Relaxed point defects in MnTi3O6 (R-3)

Each is one defect in a periodic cell, named by the atoms that it adds and removes. Nearby atoms may have rearranged, and its site needn't be the most stable one. Unless it was free, the lattice is the bulk crystal's, which may come from another functional.

One O vacancy (Mn8O47Ti24, net moment 0.4 μB), relaxed in r2SCAN:
79
Lattice="10.2011 0 0 -15.3016 8.8344 0 -25.5027 14.724 9.3638" pbc="T T T"
Mn -5.12 5.883 0.339
Mn 0.015 5.867 0.334
Mn 2.58 1.48 0.353
Mn -2.633 1.604 0.426
O -3.266 5.955 1.244
O 1.562 3.031 1.286
O -5.942 4.215 1.255
O -0.886 4.215 1.263
O -8.337 5.96 1.284
O -11.181 7.438 1.285
O -6.091 7.461 1.269
O -13.619 8.679 1.263
O -8.496 8.684 1.258
O -16.026 10.387 1.272
O -10.834 10.39 1.274
Ti 2.572 4.402 2.143
Ti -2.527 4.483 2.145
Ti -15.303 8.839 2.117
Ti -10.184 8.8 2.131
Ti -7.652 7.363 2.558
Ti -2.558 7.361 2.564
Ti -20.36 11.765 2.558
Ti -15.298 11.766 2.571
O -6.853 5.797 3.528
O -9.395 7.461 3.539
O -4.299 7.455 3.523
O -11.793 8.845 3.517
O -6.69 8.82 3.528
O -14.517 10.217 3.534
O -9.403 10.212 3.526
O -17.035 11.874 3.535
O -11.944 11.884 3.548
O -19.419 13.219 3.526
O -14.352 13.242 3.525
O -1.775 5.784 3.556
Ti -17.838 10.306 4.498
Ti -12.745 10.312 4.492
Ti -25.501 14.725 4.49
Ti -20.398 14.72 4.492
Ti -10.215 8.834 4.872
Ti -5.099 8.829 4.865
Ti -17.856 13.242 4.881
Ti -12.757 13.249 4.867
O -16.256 10.317 5.83
O -11.159 10.314 5.839
O -18.657 11.68 5.833
O -13.564 11.681 5.833
O -21.197 13.342 5.834
O -16.089 13.337 5.829
O -23.916 14.744 5.83
O -18.816 14.739 5.831
O -26.319 16.107 5.838
O -21.212 16.097 5.831
O -28.832 17.752 5.827
O -23.738 17.754 5.825
Ti -15.305 11.774 6.797
Ti -10.207 11.781 6.8
Ti -22.952 16.202 6.797
Ti -17.866 16.197 6.818
Ti -25.505 14.726 7.236
Ti -20.4 14.727 7.237
Ti -33.161 19.146 7.23
Ti -28.056 19.15 7.231
O -19.703 13.183 8.088
O -14.612 13.179 8.083
O -22.09 14.905 8.095
O -16.99 14.91 8.072
O -24.505 16.099 8.086
O -19.414 16.118 8.113
O -27.392 17.599 8.122
O -22.253 17.593 8.09
O -29.75 19.305 8.09
O -24.646 19.305 8.096
O -32.166 20.524 8.088
O -27.066 20.52 8.093
Mn -25.512 17.648 9.014
Mn -30.599 17.677 9.045
Mn -38.263 22.091 9.029
Mn -33.148 22.119 9.023
